Relaxed surfaces of Ag3Sn5P6 (I-42m)

Miller indices refer to the conventional cell with roughly a = 10.9 Å, c = 10.9 Å. A slab's termination, or an adsorbate's site, needn't be the most stable one. Unless it was free, the lattice is the bulk crystal's, which may come from another functional.

A (211) slab (18 Ag, 36 P and 30 Sn atoms), relaxed in r2SCAN with the first 28 atoms held:
84
Lattice="9.4999 0 0 -0.2522 15.4596 0 0 0 27.4892" pbc="T T F"
Ag 3.056 8.758 11.693
Sn 4.535 4.44 11.904
Sn 4.424 11.17 11.905
P 6.857 7.77 12.022
P 7.024 3.717 12.327
P 6.901 11.907 12.289
Ag 6.139 14.522 12.736
P 0.926 6.049 13.147
P 0.887 9.621 13.165
Sn 7.912 5.87 13.307
Sn 7.833 9.754 13.318
P 0.623 1.863 13.412
P 0.44 13.751 13.436
Ag 7.598 1.574 13.581
Ag 4.802 1.12 13.847
P 3.819 7.867 14.191
Sn 2.281 0.105 14.441
P 4.102 3.736 14.383
Sn 1.588 3.969 14.419
P 4.009 11.927 14.385
Sn 1.494 11.7 14.463
Sn 1.342 7.841 15.022
Ag 7.834 14.615 14.997
Ag 4.985 14.094 15.301
Sn 4.75 5.915 15.564
Sn 4.671 9.799 15.575
P 7.304 5.984 15.755
P 7.185 9.716 15.797
Ag 8.802 1.336 7.09
P 3.677 3.565 7.077
Sn 1.242 3.219 7.398
P 3.377 15.091 7.397
Sn 0.808 14.709 7.605
P 2.553 11.16 8.264
P 6.765 13.571 8.46
Sn 4.39 1.74 8.642
Ag 4.375 5.286 8.593
P 6.679 9.582 8.575
P 6.981 1.828 8.677
P 6.799 5.977 8.691
Sn 4.229 13.184 8.804
P 0.831 12.229 9.011
Ag 4.299 9.603 9.36
Ag 1.439 8.677 9.493
Sn 8.201 7.874 9.727
Sn 7.571 11.566 9.738
P 0.776 4.226 9.758
Sn 7.711 4 9.876
P 0.547 0.103 10.019
Sn 7.166 15.367 10.353
Ag 4.93 7.014 10.553
Ag 2.177 6.173 10.778
Sn 1.507 2.191 11.076
Sn 1.423 13.591 11.138
P 4.001 1.942 11.207
P 3.928 13.657 11.282
Ag 6.356 1.119 16.211
P 0.687 0.091 16.416
Sn 7.625 12.206 16.428
Sn 7.718 3.538 16.639
P 0.742 4.128 16.822
Ag 8.649 7.864 16.757
P 0.634 11.553 16.879
P 4.265 2.06 17.691
Ag 1.434 6.425 17.674
Ag 1.386 9.278 17.725
P 4.079 13.796 17.679
Sn 1.735 1.984 17.755
Sn 1.585 13.751 17.752
P 3.949 6.056 17.966
P 3.882 9.726 17.983
P 7.052 0.48 18.728
Ag 8.061 9.359 18.963
P 7.12 11.686 18.958
P 7.341 4.193 19.101
Ag 8.025 6.56 19.066
Sn 5.369 7.911 19.111
Sn 4.722 3.994 19.398
Sn 4.494 11.86 19.402
Sn 8.031 13.957 19.437
Sn 4.562 0.192 19.546
P 1.128 1.317 20.148
P 0.876 14.59 20.171
Sn 8.053 2.084 20.512

A (001) slab (12 Ag, 24 P and 20 Sn atoms), relaxed in r2SCAN with the first 20 atoms held:
56
Lattice="11.0421 0 0 0 11.0421 0 0 0 25.2229" pbc="T T F"
P 4.188 4.188 10.985
P 6.854 6.854 10.985
P 7.161 1.358 11.33
P 9.684 3.881 11.33
P 1.358 7.161 11.33
P 3.881 9.684 11.33
Ag 9.629 1.413 12.565
Sn 5.521 2.788 12.611
Sn 2.788 5.521 12.611
Sn 8.254 5.521 12.611
Sn 5.521 8.254 12.611
Ag 1.413 9.629 12.565
Ag 1.413 1.413 12.658
Ag 9.629 9.629 12.658
P 3.881 1.358 13.893
P 1.358 3.881 13.893
P 9.684 7.161 13.893
P 7.161 9.684 13.893
P 6.854 4.188 14.238
P 4.188 6.854 14.238
Sn 0.445 1.863 7.043
Sn 10.597 9.179 7.043
P 2.551 0.585 8.166
P 8.491 10.457 8.166
Ag 7.998 5.363 8.26
Ag 3.045 5.679 8.26
P 1.356 3.941 8.467
P 9.686 7.101 8.467
P 9.676 1.094 8.887
P 1.366 9.948 8.887
Sn 8.016 2.984 9.535
Ag 5.521 5.521 9.496
Sn 3.026 8.059 9.535
Sn 5.521 0 9.661
Sn 0 5.521 9.916
Sn 2.299 2.322 10.213
Sn 8.743 8.72 10.213
Ag 0 0 10.673
Ag 0 0 14.55
Sn 8.72 2.299 15.01
Sn 2.322 8.743 15.01
Sn 5.521 0 15.307
Sn 0 5.521 15.562
Sn 2.984 3.026 15.688
Ag 5.521 5.521 15.727
Sn 8.059 8.016 15.688
P 1.094 1.366 16.336
P 9.948 9.676 16.336
P 7.101 1.356 16.756
P 3.941 9.686 16.756
Ag 5.363 3.045 16.963
Ag 5.679 7.998 16.963
P 10.457 2.551 17.057
P 0.585 8.491 17.057
Sn 9.179 0.445 18.18
Sn 1.863 10.597 18.18

A (211) slab (18 Ag, 36 P and 30 Sn atoms), relaxed in r2SCAN with the first 32 atoms held:
84
Lattice="9.4999 0 0 -0.2522 15.4596 0 0 0 27.6662" pbc="T T F"
Ag -0.027 8.863 11.481
Sn 1.452 4.545 11.693
Sn 1.342 11.275 11.693
P 3.775 7.875 11.81
P 3.942 3.821 12.116
P 3.819 12.012 12.077
Ag 3.056 14.627 12.524
P 7.344 6.154 12.935
P 7.304 9.726 12.953
Sn 4.829 5.974 13.095
Sn 4.75 9.859 13.106
P 7.041 1.968 13.201
P 6.857 13.856 13.224
Ag 4.515 1.679 13.369
Ag 1.719 1.225 13.635
P 0.736 7.972 13.979
Sn 8.699 0.21 14.229
P 1.02 3.841 14.171
Sn 8.006 4.074 14.207
P 0.926 12.032 14.174
Sn 7.912 11.804 14.252
Sn 7.759 7.945 14.81
Ag 4.752 14.72 14.785
Ag 1.902 14.199 15.09
Sn 1.667 6.02 15.353
Sn 1.588 9.904 15.364
P 4.221 6.088 15.543
P 4.102 9.821 15.585
Ag 3.308 1.185 15.974
Sn 4.676 3.597 16.186
Sn 4.535 12.327 16.185
P 7.11 0.198 16.303
P 0.697 3.456 6.852
Sn 7.777 2.652 7.188
Sn 7.752 12.768 7.165
P 0.583 11.616 7.287
P 8.83 0.027 7.971
Ag 1.469 5.188 8.342
P 3.561 9.773 8.35
P 3.838 13.838 8.253
P 4.129 1.938 8.385
P 3.807 5.994 8.445
Sn 1.561 1.981 8.608
Sn 1.326 13.555 8.587
Ag 1.125 9.88 9.083
P 7.006 11.598 9.443
P 7.34 4.152 9.466
Sn 4.943 7.999 9.492
Ag 7.533 9.051 9.635
Sn 4.454 11.752 9.577
P 7.441 0.078 9.663
Sn 4.768 4.043 9.679
Sn 4.669 0.097 10.084
Ag 1.811 7.125 10.24
Ag 8.499 6.324 10.49
Sn 8.044 2.223 10.924
Sn 7.855 13.466 10.956
P 1.031 2.042 11.124
P 0.872 13.731 11.082
P 7.16 4.194 16.586
Ag 5.582 7.964 16.615
P 7.032 11.694 16.645
Ag 7.932 6.446 17.326
Ag 7.874 9.475 17.367
P 1.198 2.123 17.483
P 1.001 13.881 17.488
Sn 8.182 2.085 17.599
Sn 8.015 13.857 17.594
P 0.86 6.079 17.756
P 0.798 9.875 17.778
P 3.96 0.561 18.466
P 4.238 4.178 18.681
Sn 2.229 7.989 18.73
P 4.004 11.823 18.711
Ag 4.785 9.48 18.834
Ag 4.709 6.55 18.88
Sn 1.673 4.019 19.241
Sn 1.413 11.995 19.243
Sn 4.966 14.08 19.233
Sn 1.495 0.28 19.36
Ag 6.978 7.937 19.417
P 7.505 1.433 19.977
P 7.297 14.709 20.015
Sn 4.898 2.19 20.29

A (110) slab (24 Ag, 48 P and 40 Sn atoms), relaxed in r2SCAN with the first 48 atoms held:
112
Lattice="9.4999 0 0 -2.8304 17.7907 0 0 0 30.0159" pbc="T T F"
P 3.775 1.057 11.441
P 1.02 5.732 11.441
P 7.11 9.953 11.441
P 4.354 14.627 11.441
Sn 5.364 -0.001 13.224
Ag 1.669 1.1 13.224
Ag 8.32 1.703 13.224
Sn 1.452 3.872 13.224
P 3.942 4.71 13.224
P 7.041 6.858 13.224
Ag 4.515 7.192 13.224
Ag 1.719 7.719 13.224
Sn -0.801 8.895 13.224
Ag 5.004 9.995 13.224
Ag 2.154 10.598 13.224
Sn 4.787 12.768 13.224
P 7.276 13.606 13.224
P 0.875 15.753 13.224
Ag -1.65 16.088 13.224
Ag 5.054 16.614 13.224
P 3.775 1.057 15.008
P 1.02 5.732 15.008
P 7.11 9.953 15.008
P 4.354 14.627 15.008
P 7.344 3.111 15.11
P 1.178 12.007 15.11
Ag 9.473 0.038 15.223
Sn 4.829 3.347 15.157
Sn 8.006 5.549 15.157
Ag 3.308 8.934 15.223
Sn -1.336 12.242 15.157
Sn 1.841 14.444 15.157
Sn 4.676 6.96 16.624
Sn -1.489 15.855 16.624
P 7.304 0.037 16.929
P 0.736 2.069 16.929
P 1.139 8.932 16.929
P 4.071 10.965 16.929
Sn 4.75 0 17.128
Sn 1.667 4.448 17.128
Sn -1.415 8.895 17.128
Sn 5.002 13.343 17.128
P 4.221 4.485 17.327
P 7.153 6.517 17.327
P -1.944 13.38 17.327
P 0.988 15.412 17.327
Sn 7.759 2.512 17.633
Sn 1.594 11.407 17.633
P 4.272 0.856 7.075
P 7.607 9.751 7.075
P 4.212 7.652 7.167
P -1.953 16.547 7.167
Sn 1.586 7.536 7.252
Sn 4.92 16.431 7.252
Sn 1.861 0.985 7.64
Sn 5.196 9.88 7.64
Ag 5.069 3.028 7.732
Ag -1.096 11.924 7.732
Sn 7.704 2.54 8.732
Sn 1.538 11.436 8.732
Sn 1.65 5.022 9.031
Sn 4.985 13.918 9.031
P 7.343 6.529 9.115
P 1.178 15.424 9.115
P 0.784 2.585 9.192
P 4.178 4.672 9.244
P 4.119 11.481 9.192
P -1.987 13.568 9.244
Sn -1.236 8.867 9.382
Sn 2.099 17.762 9.382
P 7.495 0.032 9.45
P 1.33 8.928 9.45
Sn 4.878 7.108 9.649
Sn -1.288 16.003 9.649
Ag 3.255 8.798 11.212
Ag 6.59 17.694 11.212
P 7.355 3.1 11.306
Sn 4.828 3.357 11.298
Sn 8.025 5.538 11.302
P 1.19 11.995 11.306
Sn -1.337 12.253 11.298
Sn 1.86 14.434 11.302
Ag 7.592 4.991 19.139
Ag 1.427 13.887 19.139
P 0.672 5.43 19.159
P 4.181 7.632 19.158
Sn 1.637 7.777 19.157
P 4.006 14.326 19.159
P -1.985 16.528 19.158
Sn 4.972 16.672 19.157
P 4.123 1.051 19.342
Sn 1.546 1.21 19.252
Ag 5.465 3.175 19.331
P 7.458 9.946 19.342
Sn 4.881 10.106 19.252
Ag -0.7 12.071 19.331
Ag 4.935 5.641 20.523
Ag -1.23 14.537 20.523
Ag 8.104 2.824 20.675
Ag 1.939 11.719 20.675
Sn 2.135 4.559 21.116
Sn 5.469 13.454 21.116
P 0.881 2.279 21.416
Sn 7.652 8.33 21.445
P 4.216 11.174 21.416
Sn 1.487 17.225 21.445
P 0.764 8.214 21.585
P 4.099 17.11 21.585
Ag 7.543 5.494 21.78
Ag 1.378 14.389 21.78
P 0.41 6.224 22.322
P 3.744 15.119 22.322

A (101) slab (24 Ag, 48 P and 40 Sn atoms), relaxed in r2SCAN with the first 56 atoms held:
112
Lattice="9.4999 0 0 3.3348 17.9717 0 0 0 29.8586" pbc="T T F"
Sn 5.328 6.81 11.587
Sn 11.745 15.796 11.587
P 9.145 1.891 11.859
P 8.985 8.822 11.854
P 6.063 10.877 11.859
P 5.902 17.808 11.854
Sn 8.258 4.245 12.087
Sn 1.999 8.783 12.087
Sn 5.175 13.231 12.087
Sn 8.416 17.769 12.087
P 5.743 4.321 12.315
P 2.851 6.418 12.32
P 2.661 13.307 12.315
P 9.268 15.404 12.32
Sn 2.134 2.306 12.587
Sn 8.552 11.292 12.587
Sn 8.258 0.887 14
Sn 8.337 7.615 14.019
Sn 5.175 9.873 14
Sn 5.254 16.601 14.019
P 5.783 7.424 14.086
P 12.2 16.409 14.086
P 5.743 1.045 14.182
P 9.312 5.249 14.15
P 2.661 10.031 14.182
P 6.229 14.235 14.15
Ag 4.767 3.38 14.472
Ag 11.185 12.366 14.472
Ag 3.614 5.94 14.929
Ag 10.031 14.926 14.929
Ag 1.918 3.678 14.996
Ag 8.335 12.664 14.996
P 9.312 2.15 15.916
P 6.229 11.135 15.916
Sn 7.723 4.223 15.952
Sn 2.245 8.135 15.951
P 9.268 8.965 15.988
Sn 4.64 13.209 15.952
Sn 8.663 17.121 15.951
P 6.186 17.951 15.988
Ag 3.614 2.467 16.907
Ag 10.031 11.453 16.907
Ag 5.203 4.805 16.974
Ag 11.62 13.791 16.974
Ag 2.407 5.066 17.431
Ag 8.824 14.052 17.431
P 9.381 5.231 17.722
P 6.298 14.217 17.722
P 5.783 0.985 17.753
P 5.902 7.338 17.818
P 2.7 9.971 17.753
P 12.319 16.324 17.818
Sn 8.337 0.831 17.884
Sn 8.416 7.559 17.903
Sn 5.254 9.816 17.884
Sn 5.333 16.544 17.903
Ag 3.517 17.431 7.545
P 5.885 4.379 8.023
P 2.634 6.647 8.022
P 2.908 13.19 8.003
P 9.101 15.561 7.981
Sn 8.246 3.478 8.332
Sn 7.728 17.674 8.264
Sn 10.519 8.582 8.43
Sn 5.233 12.25 8.476
Ag 5.071 6.669 8.747
Ag 11.509 15.443 8.688
Ag 1.865 1.08 8.887
Ag 7.968 10.154 8.964
Ag 8.542 0.493 9.825
Ag 5.348 9.395 9.865
P 2.832 9.781 9.92
P 5.823 14.378 9.927
P 6.026 0.83 9.957
P 8.896 5.44 9.959
Ag 7.605 7.595 9.957
Ag 4.538 16.542 9.979
P 2.642 3.039 10.148
Sn 5.162 3.214 10.074
Sn 1.925 5.479 10.079
P 9.038 12.056 10.141
Sn 11.555 12.179 10.089
Sn 8.349 14.495 10.09
P 2.927 13.461 19.42
P 5.816 4.269 19.5
Sn 3.177 2.778 19.587
Sn 8.507 11.249 19.64
P 9.396 15.211 19.718
P 2.941 6.236 19.756
Sn 2.234 8.637 19.825
Sn 8.696 17.622 19.84
Sn 8.335 4.179 19.863
Sn 5.396 13.254 19.922
P 6.166 17.953 19.909
P 9.184 8.77 20.036
P 5.641 10.686 20.23
P 8.56 1.609 20.322
Sn 5.493 6.711 20.369
Sn 11.895 15.833 20.409
Sn 11.673 11.876 21.121
Ag 1.206 1.217 21.404
Ag 5.456 16.232 21.449
P 6.832 0.954 21.511
Ag 8.23 7.083 21.477
P 3.874 10.003 21.454
Sn 5.623 3.319 22.004
P 9.387 11.882 21.987
P 2.934 2.939 22.087
Sn 1.957 5.383 22.09
Sn 8.64 14.47 22.15
P 8.911 4.883 22.184
P 6.062 14.016 22.166

A (100) slab (24 Ag, 48 P and 40 Sn atoms), relaxed in r2SCAN:
112
Lattice="11.0421 0 0 0 21.6459 0 0 0 25.4421" pbc="T T F"
Sn 2.793 5.259 6.956
Sn 8.249 5.564 6.956
Sn 5.153 3.291 7.275
Sn 5.889 7.532 7.275
P 4.088 12.3 8.288
P 1.838 15.356 8.279
P 9.205 17.113 8.279
P 6.954 20.169 8.288
P 4.028 1.405 8.617
P 1.382 3.821 8.638
P 9.661 7.002 8.638
P 7.014 9.418 8.617
P 7.477 15.843 8.797
P 3.565 16.626 8.797
Ag 10.966 1.82 8.852
P 6.933 4.295 8.852
P 4.109 6.528 8.852
Ag 0.076 9.003 8.852
Ag 2.088 10.946 8.902
Ag 8.992 10.952 8.852
Ag 2.05 21.516 8.852
Ag 8.955 21.523 8.902
Sn 8.561 13.554 9.475
Sn 2.481 18.915 9.475
Sn 8.46 2.462 9.718
Sn 2.582 8.361 9.718
Sn 5.444 10.953 9.881
Sn 0 16.234 9.854
Sn 5.598 21.516 9.881
Sn 0 5.411 10.012
Sn 3.188 13.956 9.983
Sn 7.854 18.512 9.983
Sn 3.142 3.061 10.409
Sn 7.901 7.762 10.409
P 1.399 12.326 11.048
P 9.643 20.143 11.048
P 1.416 1.195 11.107
P 9.627 9.628 11.107
P 6.815 12.62 11.246
P 4.227 19.849 11.246
Ag 6.904 5.341 11.313
Ag 4.138 5.482 11.313
Ag 4.081 16.24 11.316
Ag 6.961 16.228 11.316
P 9.44 15.012 11.39
P 1.602 17.456 11.39
P 6.827 1.46 11.468
P 9.403 4.111 11.478
P 1.639 6.711 11.478
P 4.216 9.363 11.468
Sn 0 2.591 12.721
Ag 5.521 3.276 12.721
Ag 5.521 7.547 12.721
Sn 0 8.232 12.721
Sn 2.815 11.068 12.749
Sn 8.227 11.068 12.693
Sn 0 13.636 12.721
Ag 5.521 14.2 12.721
Ag 5.521 18.269 12.721
Sn 0 18.833 12.721
Sn 2.815 21.4 12.693
Sn 8.227 21.4 12.749
P 4.216 1.46 13.974
P 1.639 4.111 13.965
P 9.403 6.711 13.965
P 6.827 9.363 13.974
Ag 4.138 5.341 14.129
Ag 6.904 5.482 14.129
P 1.602 15.012 14.052
Ag 4.081 16.228 14.126
Ag 6.961 16.24 14.126
P 9.44 17.456 14.052
P 4.227 12.62 14.196
P 6.815 19.849 14.196
P 9.627 1.195 14.335
P 1.416 9.628 14.335
P 9.643 12.326 14.394
P 1.399 20.143 14.394
Sn 7.901 3.061 15.033
Sn 3.142 7.762 15.033
Sn 0 5.411 15.43
Sn 7.854 13.956 15.459
Sn 3.188 18.512 15.459
Sn 5.598 10.953 15.561
Sn 0 16.234 15.588
Sn 5.444 21.516 15.561
Sn 2.582 2.462 15.724
Sn 8.46 8.361 15.724
Sn 2.481 13.554 15.967
Sn 8.561 18.915 15.967
Ag 8.955 10.946 16.54
Ag 2.088 21.523 16.54
Ag 0.076 1.82 16.59
P 4.109 4.295 16.59
P 6.933 6.528 16.59
Ag 10.966 9.003 16.59
Ag 2.05 10.952 16.59
P 3.565 15.843 16.645
P 7.477 16.626 16.645
Ag 8.992 21.516 16.59
P 7.014 1.405 16.825
P 9.661 3.821 16.804
P 1.382 7.002 16.804
P 4.028 9.418 16.825
P 6.954 12.3 17.154
P 9.205 15.356 17.163
P 1.838 17.113 17.163
P 4.088 20.169 17.154
Sn 5.889 3.291 18.167
Sn 5.153 7.532 18.167
Sn 8.249 5.259 18.486
Sn 2.793 5.564 18.486
